Relaxed point defects in CuIn5Se4S4 (F-43m)

Each is one defect in a periodic cell, named by the atoms that it adds and removes. Nearby atoms may have rearranged, and its site needn't be the most stable one. Unless it was free, the lattice is the bulk crystal's, which may come from another functional.

One S vacancy (Cu4In20S15Se16, charge +2), loosely relaxed in r2SCAN:
55
Lattice="0 11.0268 0 -11.0268 0 0 0 0 11.0268" pbc="T T T"
Cu -5.477 5.552 0.003
Cu -10.488 0.54 0.513
Se -1.283 6.839 1.147
Se -4.19 9.746 1.148
Se -6.715 1.309 1.296
Se -9.721 4.311 1.295
S -4.049 4.094 1.399
S -6.935 6.98 1.4
In -3.966 1.48 1.492
S -1.323 1.502 1.497
In -9.549 7.062 1.493
S -9.527 9.705 1.497
In -1.434 4.104 1.563
In -6.924 9.594 1.561
In -2.837 8.191 2.683
In -8.29 2.738 2.753
In -4.066 3.995 4.004
In -7.033 6.962 4.005
Se -1.267 9.761 4.005
S -4.066 1.386 4.11
In -1.447 1.563 4.097
S -9.642 6.963 4.111
In -9.466 9.581 4.097
Se -6.801 4.227 4.223
S -1.426 4.161 4.159
Se -4.277 6.751 4.22
S -6.867 9.602 4.157
Se -9.742 1.287 4.319
Cu -5.48 0.052 5.479
Cu -10.978 5.55 5.481
In -1.57 9.46 6.556
Se -1.275 1.165 6.831
Se -4.258 4.208 6.76
Se -6.819 6.771 6.761
Se -9.864 9.753 6.831
In -4.094 6.933 6.944
S -1.451 6.927 6.916
S -4.102 9.576 6.916
S -6.927 1.401 6.972
In -7.021 4.008 6.964
S -9.626 4.101 6.972
In -9.54 1.487 7.069
In -2.842 2.664 8.205
In -8.364 8.186 8.204
In -1.591 6.551 9.445
In -4.477 9.437 9.445
In -6.937 1.566 9.586
In -9.462 4.091 9.586
S -6.862 4.166 9.599
S -4.123 6.906 9.594
S -9.53 1.499 9.708
Se -7.017 9.749 9.75
Se -4.21 1.138 9.759
Se -1.279 4.01 9.751
Se -9.89 6.818 9.758

One S vacancy (Cu4In20S15Se16, charge -2), loosely relaxed in r2SCAN:
55
Lattice="0 11.0268 0 -11.0268 0 0 0 0 11.0268" pbc="T T T"
Cu -10.556 0.47 0.472
Se -1.299 6.865 1.226
Se -4.165 9.722 1.227
Se -6.758 1.258 1.27
Se -9.773 4.27 1.268
In -4.013 1.432 1.441
S -4.121 4.056 1.387
S -6.968 6.91 1.392
In -9.592 7.013 1.442
S -1.359 1.454 1.466
In -1.492 4.088 1.462
In -6.939 9.539 1.474
S -9.574 9.669 1.472
In -8.253 2.779 2.709
In -2.697 8.325 2.799
In -4.065 3.997 4.004
In -7.032 6.962 4.008
S -4.114 1.365 4.076
In -1.476 1.486 4.092
S -1.445 4.093 4.093
S -9.665 6.911 4.077
In -9.544 9.548 4.096
S -6.933 9.584 4.1
Se -6.798 4.228 4.233
Se -4.263 6.765 4.175
Se -9.733 1.293 4.265
Se -1.256 9.773 4.325
Cu -0.032 5.49 5.473
Cu -5.531 10.999 5.478
Se -4.3 4.153 6.741
Se -6.864 6.722 6.741
S -1.491 6.776 6.821
S -4.244 9.533 6.829
Se -1.315 1.236 6.861
S -6.978 1.368 6.929
S -9.657 4.049 6.924
In -4.112 6.898 6.948
Se -9.788 9.713 6.86
In -9.602 1.425 7.026
In -7.034 3.992 6.982
In -1.584 9.437 7.083
In -2.668 2.889 8.265
In -8.138 8.35 8.258
In -6.94 1.465 9.546
In -9.577 4.088 9.541
In -1.597 7.253 9.453
In -3.85 9.419 9.453
S -6.962 4.073 9.618
S -4.259 6.771 9.563
Se -4.13 1.252 9.714
S -9.579 1.451 9.683
Se -9.771 6.897 9.714
Se -1.267 4.395 9.775
Se -6.66 9.768 9.782
Cu -5.558 5.476 11.003

One S vacancy (Cu4In20S15Se16, charge -1, atomic moments summing to 0.7 μB), relaxed in r2SCAN:
55
Lattice="0 11.0268 0 -11.0268 0 0 0 0 11.0268" pbc="T T T"
Cu -10.552 0.474 0.475
Se -1.295 6.868 1.225
Se -4.16 9.729 1.225
Se -6.75 1.277 1.274
Se -9.751 4.275 1.272
S -4.104 4.063 1.383
S -6.963 6.927 1.388
In -4 1.443 1.452
S -1.352 1.465 1.466
In -1.481 4.089 1.458
In -9.583 7.025 1.453
In -6.936 9.55 1.473
S -9.561 9.675 1.471
In -8.278 2.75 2.73
In -2.732 8.29 2.806
In -4.062 3.99 3.997
In -7.038 6.965 4.001
S -4.109 1.367 4.082
In -1.483 1.495 4.088
S -1.442 4.103 4.088
S -9.66 6.916 4.083
In -9.535 9.543 4.091
S -6.923 9.587 4.097
Se -6.803 4.222 4.22
Se -4.279 6.748 4.188
Se -9.747 1.279 4.28
Se -1.261 9.77 4.287
Cu -0.039 5.51 5.469
Cu -5.513 10.993 5.476
Se -4.286 4.155 6.745
Se -6.859 6.739 6.744
S -1.485 6.801 6.824
S -4.22 9.537 6.831
Se -1.308 1.231 6.865
S -6.966 1.377 6.931
S -9.65 4.059 6.927
Se -9.792 9.718 6.863
In -9.59 1.436 7.039
In -7.034 3.994 6.972
In -4.11 6.896 6.956
In -1.588 9.432 7.029
In -2.703 2.847 8.294
In -8.181 8.311 8.286
In -6.949 1.47 9.546
In -9.572 4.078 9.542
In -1.599 7.256 9.452
In -3.861 9.417 9.451
S -6.955 4.08 9.601
S -4.245 6.785 9.568
Se -4.149 1.222 9.726
S -9.576 1.454 9.688
Se -9.801 6.878 9.728
Se -1.273 4.383 9.755
Se -6.674 9.76 9.761
Cu -5.551 5.485 10.99

One Se vacancy (Cu4In20S16Se15, charge +2), relaxed in r2SCAN:
55
Lattice="0 11.0268 0 -11.0268 0 0 0 0 11.0268" pbc="T T T"
Cu -5.425 5.601 0.028
Se -6.868 1.312 1.311
Se -9.721 4.154 1.31
Se -1.239 6.822 1.274
Se -4.205 9.795 1.278
S -1.357 1.425 1.427
In -6.938 9.626 1.447
S -9.603 9.668 1.427
In -9.486 1.538 1.549
In -4.026 1.507 1.515
S -4.062 4.099 1.493
In -1.406 4.088 1.451
In -9.527 7.001 1.513
S -6.934 6.97 1.494
In -2.795 8.234 2.763
S -4.077 1.473 4.115
In -1.404 1.457 4.083
In -3.754 4.051 4.067
S -1.26 4.111 4.1
S -9.552 6.954 4.115
In -6.974 7.271 4.067
In -9.573 9.628 4.084
S -6.916 9.764 4.098
Se -9.725 1.307 4.163
Se -4.315 6.711 4.237
Se -1.305 9.726 4.229
Cu -5.426 0.102 5.476
Cu -10.907 5.59 5.479
Se -4.295 4.232 6.723
Se -6.799 6.733 6.724
Se -1.235 1.292 6.806
Se -9.733 9.795 6.807
S -1.411 6.933 6.919
S -4.093 9.621 6.922
In -9.515 1.516 6.999
S -6.923 1.5 6.961
S -9.528 4.109 6.959
In -4.024 7.01 7.003
In -1.476 9.547 6.976
In -6.958 4.069 7.277
In -2.787 2.752 8.25
In -8.276 8.241 8.252
In -1.49 6.992 9.532
In -4.032 9.543 9.538
In -6.958 1.453 9.623
In -9.572 4.073 9.624
S -4.108 6.921 9.627
S -1.416 9.614 9.596
S -9.622 1.408 9.668
Se -1.302 4.248 9.716
Se -6.78 9.727 9.713
Se -4.228 1.276 9.797
S -6.92 4.107 9.771
Se -9.755 6.8 9.797
Cu -0.015 11.014 10.977

One Se vacancy (Cu4In20S16Se15, charge -2), relaxed in r2SCAN:
55
Lattice="0 11.0268 0 -11.0268 0 0 0 0 11.0268" pbc="T T T"
Cu -5.467 5.524 0.043
Se -6.847 1.375 1.291
S -1.435 1.423 1.342
Se -9.655 4.182 1.292
Se -1.376 6.817 1.276
S -9.606 9.594 1.344
Se -4.213 9.654 1.277
In -4.103 1.344 1.402
S -4.026 4.016 1.36
In -1.351 4.081 1.411
In -9.686 6.927 1.402
S -7.012 7.003 1.354
In -6.95 9.68 1.41
In -3.269 7.76 3.238
In -7.775 3.254 3.267
In -1.357 1.339 3.935
In -3.796 3.794 3.944
In -7.23 7.228 3.925
In -9.684 9.666 3.941
Se -9.69 1.336 4.111
S -4.085 1.319 4.078
S -1.324 4.066 4.074
S -9.706 6.941 4.078
S -6.96 9.701 4.074
Se -1.345 9.68 4.134
Se -5.491 5.538 4.644
Cu -5.48 0.037 5.527
Cu -10.99 5.547 5.526
Se -1.25 1.259 6.737
Se -9.769 9.776 6.74
In -9.515 1.512 6.836
S -6.893 1.523 6.879
S -9.506 4.135 6.881
Se -4.105 4.109 6.897
Se -6.918 6.922 6.897
S -1.524 6.888 6.874
S -4.14 9.505 6.876
In -1.51 9.519 6.855
In -6.87 4.161 7.026
In -4.159 6.87 7.014
In -2.647 2.636 8.347
In -8.389 8.378 8.348
S -9.618 1.411 9.52
S -1.43 9.598 9.514
In -7.008 1.526 9.587
In -9.503 4.019 9.59
S -6.891 4.135 9.622
S -4.151 6.875 9.626
In -1.536 6.988 9.585
In -4.039 9.492 9.588
Se -4.252 1.2 9.686
Se -1.209 4.226 9.697
Se -9.83 6.776 9.686
Se -6.801 9.82 9.697
Cu -10.986 0.041 10.955

One Se vacancy (Cu4In20S16Se15, charge +1, atomic moments summing to 0.7 μB), loosely relaxed in r2SCAN:
55
Lattice="0 11.0268 0 -11.0268 0 0 0 0 11.0268" pbc="T T T"
Cu -5.416 5.609 0.05
Se -6.833 1.307 1.32
Se -9.72 4.195 1.321
Se -1.247 6.82 1.275
Se -4.21 9.782 1.275
S -1.416 1.427 1.412
In -1.406 4.087 1.446
S -9.602 9.612 1.412
In -6.942 9.621 1.446
In -9.495 1.534 1.543
In -4.064 1.518 1.521
S -4.06 4.131 1.504
In -9.51 6.965 1.521
S -6.897 6.968 1.503
In -2.814 8.215 2.741
S -4.063 1.492 4.147
In -1.4 1.454 4.067
In -3.746 4.06 4.074
S -1.256 4.124 4.107
S -9.538 6.962 4.148
In -6.97 7.282 4.072
In -9.573 9.627 4.068
S -6.903 9.774 4.107
Se -9.716 1.31 4.202
Se -1.314 9.713 4.214
Se -4.314 6.716 4.255
Cu -5.411 0.113 5.498
Cu -10.903 5.604 5.505
Se -4.296 4.245 6.729
Se -6.784 6.732 6.728
Se -1.246 1.295 6.79
Se -9.733 9.782 6.79
S -1.406 6.936 6.922
S -4.092 9.623 6.922
In -9.505 1.523 6.97
S -6.893 1.506 6.968
S -9.523 4.136 6.968
In -4.016 7.015 7.013
In -1.472 9.555 6.969
In -6.958 4.069 7.296
In -2.806 2.733 8.227
In -8.296 8.223 8.227
In -1.483 6.99 9.539
In -4.036 9.548 9.541
S -9.628 1.401 9.618
In -6.969 1.448 9.628
In -9.579 4.062 9.63
S -4.105 6.925 9.634
S -1.42 9.609 9.588
Se -1.318 4.235 9.7
Se -6.793 9.71 9.701
Se -4.241 1.274 9.773
S -6.915 4.113 9.789
Se -9.756 6.789 9.773
Cu -0.022 11.009 10.96

One Cu vacancy (Cu3In20S16Se16, charge -1), loosely relaxed in r2SCAN:
55
Lattice="0 11.0268 0 -11.0268 0 0 0 0 11.0268" pbc="T T T"
Se -6.788 1.278 1.269
Se -9.748 4.238 1.269
Se -1.268 6.801 1.267
Se -4.225 9.758 1.268
S -4.141 4.146 1.431
S -6.879 6.885 1.43
In -4.069 1.528 1.537
S -1.519 1.526 1.519
In -1.523 4.076 1.526
In -9.498 6.958 1.537
S -9.499 9.508 1.518
In -6.949 9.503 1.526
In -8.287 2.739 2.761
In -2.761 8.265 2.762
In -4.045 4.034 4.048
In -6.992 6.98 4.047
In -1.534 1.528 4.069
S -1.43 4.146 4.144
In -9.497 9.491 4.069
S -6.878 9.595 4.145
S -4.153 1.423 4.157
Se -6.792 4.233 4.231
S -9.603 6.872 4.157
Se -1.267 9.758 4.227
Se -9.77 1.255 4.256
Se -4.248 6.778 4.251
Cu -5.484 0.015 5.487
Cu -11.01 5.54 5.488
Se -1.268 1.277 6.789
Se -4.23 4.233 6.793
Se -6.793 6.796 6.793
Se -9.748 9.757 6.787
S -6.882 1.431 6.883
S -9.593 4.142 6.885
S -1.431 6.884 6.879
S -4.141 9.595 6.88
In -9.5 1.525 6.98
In -6.982 4.042 6.985
In -4.046 6.98 6.994
In -1.523 9.502 6.951
In -2.76 2.739 8.288
In -8.287 8.266 8.288
S -9.529 1.5 9.529
In -6.98 1.525 9.501
In -9.5 4.048 9.502
In -1.534 6.958 9.498
In -4.069 9.491 9.499
S -1.519 9.508 9.502
S -6.882 4.142 9.597
S -4.153 6.872 9.606
Se -4.255 1.255 9.773
Se -1.268 4.238 9.751
Se -9.769 6.772 9.774
Se -6.789 9.757 9.751
Cu -5.484 5.541 11.013

One In vacancy (Cu4In19S16Se16, charge -3), relaxed in r2SCAN:
55
Lattice="0 11.0268 0 -11.0268 0 0 0 0 11.0268" pbc="T T T"
Se -6.865 1.319 1.344
Se -9.706 4.161 1.342
Se -1.295 6.808 1.264
Se -4.217 9.731 1.267
S -1.482 1.402 1.389
S -4.052 4.113 1.395
S -6.918 6.978 1.401
S -9.626 9.545 1.388
In -4.178 1.493 1.504
In -1.364 4.018 1.486
In -9.535 6.85 1.503
In -7.009 9.66 1.491
In -2.763 8.261 2.766
In -1.339 1.506 3.996
In -4.174 4.004 4.018
In -7.024 6.851 4.017
In -9.519 9.682 3.997
Se -9.671 1.352 4.148
S -4.052 1.39 4.118
S -1.478 4.115 4.103
S -9.638 6.972 4.116
S -6.913 9.545 4.106
Se -6.862 4.163 4.188
Se -4.235 6.791 4.249
Se -1.277 9.749 4.217
Cu -5.494 0.055 5.483
Cu -10.986 5.517 5.466
Se -1.276 1.286 6.781
In -9.518 1.506 6.842
Se -4.216 4.24 6.804
Se -6.785 6.808 6.804
Se -9.739 9.748 6.782
In -7.006 4.016 6.874
S -1.413 6.938 6.919
S -4.086 9.613 6.923
S -6.909 1.398 6.983
S -9.624 4.112 6.984
In -4.036 6.991 6.989
In -1.463 9.562 6.969
In -2.762 2.736 8.269
In -8.288 8.263 8.27
In -1.479 6.989 9.54
In -4.035 9.546 9.545
S -9.64 1.384 9.557
S -6.92 4.102 9.553
S -4.105 6.919 9.616
S -1.413 9.612 9.592
Se -4.237 1.26 9.743
In -7.027 1.487 9.682
In -9.536 3.997 9.681
Se -1.296 4.239 9.724
Se -9.766 6.787 9.741
Se -6.785 9.728 9.726
Cu -10.992 0.035 10.99
Cu -5.463 5.543 11.019

One interstitial S atom (Cu4In20S17Se16, charge -2), loosely relaxed in r2SCAN:
57
Lattice="0 11.0268 0 -11.0268 0 0 0 0 11.0268" pbc="T T T"
S -7.584 7.076 0.919
Se -1.416 6.66 1.227
Se -6.814 1.299 1.342
Se -9.789 4.209 1.275
In -7.354 9.641 1.316
Se -4.345 9.774 1.332
S -1.266 1.275 1.502
S -9.879 9.702 1.498
In -1.439 3.849 1.567
S -4.7 6.475 1.554
In -9.943 7.089 1.591
In -3.88 1.245 1.714
S -3.975 3.687 1.662
In -2.955 8.104 2.709
In -8.333 2.765 2.798
In -6.556 6.8 3.234
S -6.973 9.264 3.83
In -1.327 1.334 4.117
S -9.651 6.757 4.103
In -3.903 3.896 4.218
S -1.301 3.971 4.195
Se -6.743 4.271 4.187
In -9.524 9.274 4.161
Se -1.303 9.606 4.238
Se -9.614 1.128 4.317
S -3.966 1.319 4.362
Se -4.085 6.681 4.541
Cu -11.008 5.511 5.496
Cu -5.117 0.485 6.096
Se -6.869 6.892 6.666
Se -9.69 9.72 6.849
Se -1.19 1.226 6.87
S -9.632 4.075 6.927
Se -4.253 4.245 6.903
S -1.436 6.899 6.932
In -9.487 1.464 7.028
S -6.867 1.582 7.018
In -7.04 4.233 7.006
In -4.154 7.146 7.045
In -1.421 9.488 6.998
S -4.038 9.761 7.048
In -2.798 2.658 8.255
In -8.258 8.15 8.364
In -9.619 4.05 9.546
In -1.565 6.905 9.474
S -4.182 7.045 9.516
S -9.606 1.425 9.63
In -6.968 1.609 9.642
S -6.978 4.224 9.627
S -1.393 9.585 9.628
In -3.981 9.653 9.632
Se -9.928 6.742 9.668
Se -6.819 9.843 9.679
Se -1.359 4.148 9.784
Se -4.241 1.319 9.871
Cu -5.907 5.991 10.71
Cu -11.003 0.032 10.95

One interstitial Cu atom (Cu5In20S16Se16, charge +1), loosely relaxed in r2SCAN:
57
Lattice="0 11.0268 0 -11.0268 0 0 0 0 11.0268" pbc="T T T"
Cu -5.463 5.548 0.001
Se -6.769 1.279 1.313
Se -9.76 4.271 1.322
Se -1.287 6.82 1.258
Se -4.235 9.772 1.303
S -1.411 1.451 1.444
S -4.128 4.115 1.423
S -6.946 6.949 1.435
In -9.554 7.031 1.43
S -9.609 9.633 1.434
In -4.011 1.489 1.519
In -1.52 4.063 1.451
In -6.994 9.571 1.493
In -8.276 2.747 2.756
In -2.746 8.292 2.772
In -4.064 4.05 4.02
In -6.903 7.082 3.996
In -9.552 9.648 4.035
S -4.132 1.438 4.14
In -1.513 1.516 4.062
S -1.476 4.155 4.067
S -9.773 7.003 4.064
S -6.945 9.642 4.118
Se -1.288 9.808 4.245
Se -9.771 1.321 4.29
Se -6.872 4.269 4.283
Se -4.238 6.802 4.268
Cu -0.448 5.911 5.174
Cu -8.938 5.471 5.427
Cu -5.461 0.049 5.538
Se -1.245 1.321 6.802
Se -4.194 4.272 6.792
Se -6.849 6.778 6.789
Se -9.757 9.741 6.794
S -1.488 7.005 6.922
In -9.483 1.408 7.048
S -6.878 1.359 6.981
S -9.467 4.014 7.04
In -4.083 7.056 7.033
S -4.123 9.649 6.962
In -1.515 9.613 7.005
In -6.837 3.929 7.145
In -2.754 2.753 8.307
In -8.271 8.293 8.307
In -6.987 1.444 9.613
S -4.129 6.936 9.641
In -1.513 7.004 9.554
In -4.004 9.56 9.589
S -1.405 9.621 9.616
S -9.601 1.401 9.664
In -9.481 4.017 9.66
S -6.878 4.08 9.715
Se -1.245 4.26 9.742
Se -9.769 6.773 9.746
Se -4.23 1.275 9.799
Se -6.768 9.743 9.78
Cu -10.987 0.049 11.024

One interstitial In atom (Cu4In21S16Se16, charge +3), loosely relaxed in r2SCAN:
57
Lattice="0 11.0268 0 -11.0268 0 0 0 0 11.0268" pbc="T T T"
Cu -5.558 5.624 0.011
In -2.08 10.93 0.006
Se -4.129 9.738 1.19
Se -6.874 1.292 1.281
Se -1.237 6.951 1.307
Se -9.827 4.263 1.354
S -4.229 4.285 1.451
In -1.639 4.318 1.54
S -6.879 7.024 1.481
S -9.611 9.581 1.513
S -1.624 1.631 1.604
In -4.302 1.77 1.64
In -9.476 6.953 1.575
In -7.063 9.597 1.602
In -8.326 2.81 2.839
In -2.807 8.251 2.863
In -4.138 4.065 4.105
S -1.574 4.081 4.072
In -7.008 7.063 4.119
In -9.523 9.628 4.141
S -4.243 1.435 4.186
S -9.6 7.025 4.2
S -6.895 9.685 4.156
Se -1.316 9.835 4.218
Se -9.848 1.328 4.267
In -1.654 1.54 4.256
Se -6.845 4.302 4.297
Se -4.286 6.811 4.317
Cu -5.569 0.093 5.548
Cu -10.639 5.931 5.921
Se -4.267 4.275 6.84
Se -9.756 9.835 6.798
Se -1.269 1.327 6.912
Se -6.742 6.86 6.852
In -1.519 9.624 6.906
S -6.889 1.492 6.993
In -9.499 1.568 6.955
S -9.596 4.189 7.044
In -3.959 6.963 6.995
S -1.354 7.032 7.01
S -4.117 9.626 6.968
In -7.011 4.134 7.067
In -8.414 8.193 8.212
In -2.794 2.834 8.313
In -4.657 9.324 9.397
S -0.879 9.552 9.52
S -9.596 1.496 9.576
In -7.041 1.571 9.558
S -4.115 6.899 9.638
In -1.486 6.927 9.594
In -9.505 4.11 9.659
S -6.881 4.14 9.681
Se -4.13 1.182 9.806
Se -1.296 4.238 9.833
Se -7.128 9.811 9.836
Se -9.755 6.778 9.854
Cu -10.172 10.625 10.62

One interstitial In atom (Cu4In21S16Se16, charge +1), loosely relaxed in r2SCAN:
57
Lattice="0 11.0268 0 -11.0268 0 0 0 0 11.0268" pbc="T T T"
Cu -11.002 0.016 0.05
In -6.353 4.653 1.012
Se -6.74 1.394 1.296
Se -9.631 4.287 1.29
Se -1.272 6.785 1.333
Se -4.239 9.756 1.325
S -1.318 1.374 1.499
S -9.643 9.701 1.497
In -3.903 1.402 1.596
S -3.824 3.999 1.6
In -1.242 3.982 1.64
In -9.619 7.117 1.596
S -7.023 7.191 1.598
In -7.032 9.773 1.644
In -2.738 8.294 2.793
In -8.34 2.691 2.861
In -1.481 1.439 4.126
In -9.581 9.54 4.119
S -4.085 1.392 4.206
In -3.898 3.998 4.193
S -1.319 4.08 4.236
Se -6.748 4.277 4.167
S -9.627 6.936 4.211
In -7.022 7.114 4.193
S -6.942 9.695 4.241
Se -4.246 6.779 4.251
Se -1.284 9.736 4.327
Se -9.78 1.239 4.35
Cu -5.471 0.013 5.572
Cu -11.013 5.553 5.574
In -7.087 3.929 6.781
S -6.94 1.347 6.917
Se -1.275 1.267 6.868
S -9.676 4.088 6.905
Se -4.258 4.276 6.874
Se -6.748 6.764 6.908
In -3.936 7.084 6.932
Se -9.76 9.757 6.861
S -1.357 6.948 6.978
S -4.076 9.667 6.965
In -9.577 1.456 7.077
In -1.457 9.565 7.083
In -2.751 2.779 8.296
In -8.26 8.288 8.3
S -7.05 4.001 9.398
Cu -5.625 5.637 9.373
In -7.005 1.327 9.498
In -9.698 4.031 9.485
S -4.003 7.048 9.571
In -1.367 7.009 9.585
In -4.025 9.664 9.566
S -9.61 1.42 9.683
S -1.414 9.617 9.686
Se -4.251 1.344 9.835
Se -1.324 4.248 9.837
Se -9.689 6.784 9.837
Se -6.785 9.707 9.841

One interstitial In atom (Cu4In21S16Se16, charge +2, atomic moments summing to 0.7 μB), relaxed in r2SCAN:
57
Lattice="0 11.0268 0 -11.0268 0 0 0 0 11.0268" pbc="T T T"
Cu -10.992 0.029 0.053
In -6.325 4.694 1
Se -6.754 1.426 1.3
Se -9.602 4.276 1.301
Se -1.283 6.783 1.327
Se -4.245 9.745 1.32
S -1.342 1.413 1.487
S -9.61 9.682 1.49
In -3.931 1.391 1.598
S -3.922 4.012 1.584
In -1.254 4.01 1.607
In -9.633 7.093 1.604
S -7.013 7.1 1.587
In -7.011 9.769 1.612
In -2.757 8.275 2.81
In -8.374 2.657 2.892
In -1.498 1.445 4.116
Se -6.759 4.267 4.136
In -9.58 9.529 4.117
S -4.099 1.4 4.199
In -3.921 3.996 4.198
S -1.339 4.086 4.195
S -9.622 6.928 4.208
In -7.027 7.099 4.205
S -6.94 9.683 4.201
Se -4.264 6.764 4.263
Se -1.285 9.74 4.305
Se -9.806 1.22 4.37
Cu -5.485 0.032 5.556
Cu -10.991 5.54 5.558
In -7.053 3.963 6.796
Se -1.275 1.285 6.861
S -6.935 1.393 6.931
S -9.629 4.094 6.926
Se -4.257 4.276 6.886
Se -6.747 6.764 6.914
In -3.916 7.096 6.931
Se -9.745 9.759 6.86
S -1.342 6.95 6.962
S -4.077 9.677 6.951
In -9.575 1.458 7.088
In -1.453 9.576 7.062
In -2.763 2.755 8.316
In -8.282 8.272 8.317
Cu -5.562 5.619 9.357
In -7.011 1.319 9.51
In -9.702 4.025 9.507
S -7.017 4.025 9.545
In -1.358 7.025 9.566
S -3.977 7.062 9.562
In -4.008 9.669 9.55
S -9.605 1.426 9.69
S -1.401 9.629 9.674
Se -4.267 1.333 9.848
Se -1.328 4.255 9.835
Se -6.778 9.699 9.837
Se -9.696 6.767 9.854

S in place of one Cu atom (Cu3In20S17Se16, charge +3), loosely relaxed in r2SCAN:
56
Lattice="0 11.0268 0 -11.0268 0 0 0 0 11.0268" pbc="T T T"
S -10.667 10.87 0.154
Se -6.753 1.26 1.222
Se -9.771 4.135 1.219
Se -1.24 6.842 1.226
Se -4.09 9.774 1.251
S -4.179 4.161 1.427
S -6.967 6.953 1.403
S -9.465 9.673 1.359
In -1.58 4.172 1.536
In -9.539 6.789 1.499
In -6.723 9.525 1.504
In -4.083 1.541 1.554
S -1.538 1.614 1.627
In -8.199 2.758 2.716
In -2.736 8.229 2.8
In -4.099 4.062 4.039
In -7.012 6.993 4.023
Se -9.777 1.253 4.082
S -1.467 4.178 4.139
S -9.649 6.948 4.077
S -6.962 9.618 4.076
S -4.193 1.429 4.172
In -1.588 1.571 4.174
Se -6.834 4.261 4.246
Se -4.294 6.792 4.226
Se -1.237 9.797 4.185
In -9.533 9.522 4.253
Cu -0.137 5.62 5.399
Cu -5.51 11.013 5.469
In -9.505 1.513 6.683
Se -1.216 1.258 6.829
Se -4.27 4.238 6.78
Se -6.832 6.778 6.76
S -1.465 6.883 6.844
In -1.584 9.489 6.855
S -4.181 9.588 6.863
Se -9.771 9.81 6.9
S -6.962 1.413 6.969
In -6.996 4.046 6.984
S -9.617 4.05 6.979
In -4.094 6.975 6.953
In -2.725 2.809 8.217
In -8.195 8.307 8.266
S -1.545 9.399 9.411
In -6.635 1.517 9.511
In -9.508 4.343 9.517
In -1.586 6.853 9.451
In -4.09 9.46 9.482
S -6.963 4.061 9.615
S -4.192 6.847 9.589
Se -4.038 1.245 9.775
Se -1.216 4.197 9.767
Se -9.779 6.946 9.769
Se -6.755 9.803 9.766
S -9.672 1.025 9.998
Cu -5.517 5.551 11.019

S in place of one Cu atom (Cu3In20S17Se16, charge +1), loosely relaxed in r2SCAN:
56
Lattice="0 11.0268 0 -11.0268 0 0 0 0 11.0268" pbc="T T T"
S -10.168 0.405 0.527
Se -1.25 6.852 1.226
S -9.329 9.613 1.242
Se -4.101 9.789 1.247
Se -6.765 1.258 1.271
Se -9.807 4.13 1.281
In -9.512 6.792 1.409
S -6.94 6.918 1.415
In -4.15 1.603 1.545
S -1.647 1.663 1.549
S -4.244 4.216 1.455
In -1.656 4.198 1.542
In -6.719 9.501 1.528
In -8.218 2.748 2.74
In -2.759 8.235 2.789
S -9.666 6.952 4.018
Se -9.808 1.253 4.1
In -1.616 1.56 4.095
In -4.107 4.055 4.093
S -1.478 4.175 4.143
In -7.039 6.984 4.058
In -9.514 9.55 4.057
S -6.923 9.604 4.11
S -4.213 1.436 4.178
Se -4.302 6.793 4.245
Se -1.243 9.792 4.159
Se -6.858 4.253 4.285
Cu -0.125 5.645 5.368
Cu -5.496 10.977 5.471
In -9.52 1.411 6.747
Se -1.258 1.257 6.786
Se -4.288 4.228 6.819
Se -6.848 6.761 6.786
S -1.459 6.888 6.841
S -4.151 9.589 6.849
Se -9.756 9.716 6.776
S -6.967 1.398 6.948
In -1.542 9.492 6.891
S -9.65 3.971 7.011
In -7.037 4.022 7.035
In -4.09 6.972 6.983
In -2.748 2.757 8.254
In -8.247 8.289 8.3
In -1.537 6.933 9.444
S -1.501 9.479 9.438
In -6.839 1.481 9.533
In -4.031 9.487 9.463
In -9.54 4.032 9.594
S -6.955 4.074 9.635
S -4.158 6.862 9.595
S -9.486 1.15 9.727
Se -9.772 6.763 9.71
Se -6.72 9.741 9.745
Se -4.172 1.252 9.763
Se -1.265 4.211 9.767
Cu -5.539 5.563 11.023

S in place of one In atom (Cu4In19S17Se16, charge +1), loosely relaxed in r2SCAN:
56
Lattice="0 11.0268 0 -11.0268 0 0 0 0 11.0268" pbc="T T T"
Cu -10.994 0.02 0.018
Se -6.846 1.205 1.307
Se -9.811 4.154 1.345
Se -1.26 6.775 1.266
Se -4.232 9.749 1.262
S -1.451 1.421 1.425
S -4.159 4.083 1.424
S -6.944 6.884 1.428
S -9.605 9.59 1.423
In -4.082 1.468 1.487
In -1.576 4.035 1.473
In -9.549 6.966 1.491
In -6.979 9.475 1.464
S -8.319 2.769 2.724
In -2.724 8.29 2.756
Se -9.551 1.507 3.994
In -1.606 1.506 4.005
In -4.084 4.03 4.043
In -6.995 6.953 4.048
In -9.519 9.43 4.004
S -4.178 1.401 4.113
S -1.452 4.085 4.089
S -9.626 6.855 4.109
S -6.942 9.582 4.086
Se -4.228 6.797 4.243
Se -1.2 9.823 4.208
Se -6.83 4.211 4.314
Cu -5.536 0.031 5.49
Cu -11.005 5.497 5.485
Se -1.201 1.305 6.714
Se -9.717 9.819 6.717
Se -4.224 4.25 6.79
Se -6.771 6.799 6.792
S -6.939 1.425 6.949
S -9.603 4.086 6.942
S -1.386 6.948 6.908
S -4.069 9.632 6.907
In -4.003 7.017 6.991
In -1.453 9.566 6.974
In -9.516 1.505 7.1
In -6.974 4.052 7.054
In -2.725 2.754 8.251
In -8.271 8.287 8.254
In -1.476 7.012 9.524
In -4.004 9.546 9.522
In -6.997 1.464 9.578
In -9.551 4.016 9.563
S -6.943 4.079 9.649
S -4.095 6.924 9.614
S -1.388 9.626 9.591
Se -4.232 1.27 9.748
S -9.626 1.399 9.677
Se -6.773 9.748 9.747
Se -1.26 4.244 9.762
Se -9.752 6.776 9.76
Cu -5.491 5.538 10.988
